Relaxed crystal structures

NaLiAu2Ge2 (Imm2), relaxed in r2SCAN:
{"group": "Imm2", "cell": {"a": 4.333, "b": 6.935, "c": 7.594}, "sites": [["Na", "2a", 0, 0, 0], ["Li", "2b", 0, 0.5, 0.1024], ["Au", "4d", 0, 0.28, 0.7085], ["Ge", "4d", 0, 0.1818, 0.3863]]}

LiNi2Ga (Fm-3m), relaxed in r2SCAN:
{"group": "Fm-3m", "cell": {"a": 5.629}, "sites": [["Ga", "4a", 0, 0, 0], ["Li", "4b", 0.5, 0.5, 0.5], ["Ni", "8c", 0.25, 0.25, 0.25]]}

LiNiCuGe (F-43m), relaxed in r2SCAN:
{"group": "F-43m", "cell": {"a": 5.718}, "sites": [["Ge", "4a", 0, 0, 0], ["Li", "4b", 0.5, 0.5, 0.5], ["Ni", "4c", 0.25, 0.25, 0.25], ["Cu", "4d", 0.75, 0.75, 0.75]]}

Li2Ni3CuGe2 (R3m), relaxed in r2SCAN:
{"group": "R3m", "cell": {"a": 4.003, "c": 19.669}, "sites": [["Ge", "3a", 0, 0, 0.001], ["Ni", "3a", 0, 0, 0.1227], ["Li", "3a", 0, 0, 0.2485], ["Ni", "3a", 0, 0, 0.3731], ["Ge", "3a", 0, 0, 0.4969], ["Ni", "3a", 0, 0, 0.6257], ["Li", "3a", 0, 0, 0.7495], ["Cu", "3a", 0, 0, 0.8748]]}

Li2Ni3PdGe2 (R3m), relaxed in r2SCAN:
{"group": "R3m", "cell": {"a": 4.043, "c": 19.959}, "sites": [["Ge", "3a", 0, 0, 0.001], ["Ni", "3a", 0, 0, 0.1215], ["Li", "3a", 0, 0, 0.2486], ["Ni", "3a", 0, 0, 0.3698], ["Ge", "3a", 0, 0, 0.4903], ["Ni", "3a", 0, 0, 0.6229], ["Li", "3a", 0, 0, 0.7449], ["Pd", "3a", 0, 0, 0.8729]]}

LiNi4ZnGe2 (R-3m), relaxed in r2SCAN:
{"group": "R-3m", "cell": {"a": 4.02, "c": 19.727}, "sites": [["Li", "3a", 0, 0, 0], ["Zn", "3b", 0, 0, 0.5], ["Ge", "6c", 0, 0, 0.2549], ["Ni", "6c", 0, 0, 0.1267], ["Ni", "6c", 0, 0, 0.3775]]}

LiNi4ZnGe2 (P4/mmm), relaxed in r2SCAN:
{"group": "P4/mmm", "cell": {"a": 4.007, "c": 5.721}, "sites": [["Li", "1a", 0, 0, 0], ["Ge", "1c", 0.5, 0.5, 0], ["Zn", "1d", 0.5, 0.5, 0.5], ["Ge", "1b", 0, 0, 0.5], ["Ni", "4i", 0, 0.5, 0.2513]]}

LiMgNi4Ge2 (P4/mmm), relaxed in r2SCAN:
{"group": "P4/mmm", "cell": {"a": 4.025, "c": 5.827}, "sites": [["Li", "1a", 0, 0, 0], ["Ge", "1c", 0.5, 0.5, 0], ["Mg", "1d", 0.5, 0.5, 0.5], ["Ge", "1b", 0, 0, 0.5], ["Ni", "4i", 0, 0.5, 0.2404]]}

Li2Ni3CuGe2 (P-4m2), relaxed in r2SCAN:
{"group": "P-4m2", "cell": {"a": 4, "c": 5.69}, "sites": [["Cu", "1a", 0, 0, 0], ["Ni", "1b", 0.5, 0.5, 0], ["Ni", "1c", 0.5, 0.5, 0.5], ["Ni", "1d", 0, 0, 0.5], ["Ge", "2g", 0, 0.5, 0.2587], ["Li", "2g", 0, 0.5, 0.749]]}

Li2CoNi3Ge2 (P-4m2), relaxed in r2SCAN:
{"group": "P-4m2", "cell": {"a": 3.963, "c": 5.638}, "sites": [["Co", "1a", 0, 0, 0], ["Ni", "1b", 0.5, 0.5, 0], ["Ni", "1c", 0.5, 0.5, 0.5], ["Ni", "1d", 0, 0, 0.5], ["Ge", "2g", 0, 0.5, 0.2466], ["Li", "2g", 0, 0.5, 0.7484]]}

LiCuGe (Pnma), no spin, relaxed in r2SCAN:
{"group": "Pnma", "cell": {"a": 6.446, "b": 4.023, "c": 6.912}, "sites": [["Li", "4c", -0.0001, 0.25, 0.1799], ["Cu", "4c", 0.1475, 0.25, 0.5438], ["Ge", "4c", 0.7849, 0.25, 0.6346]]}
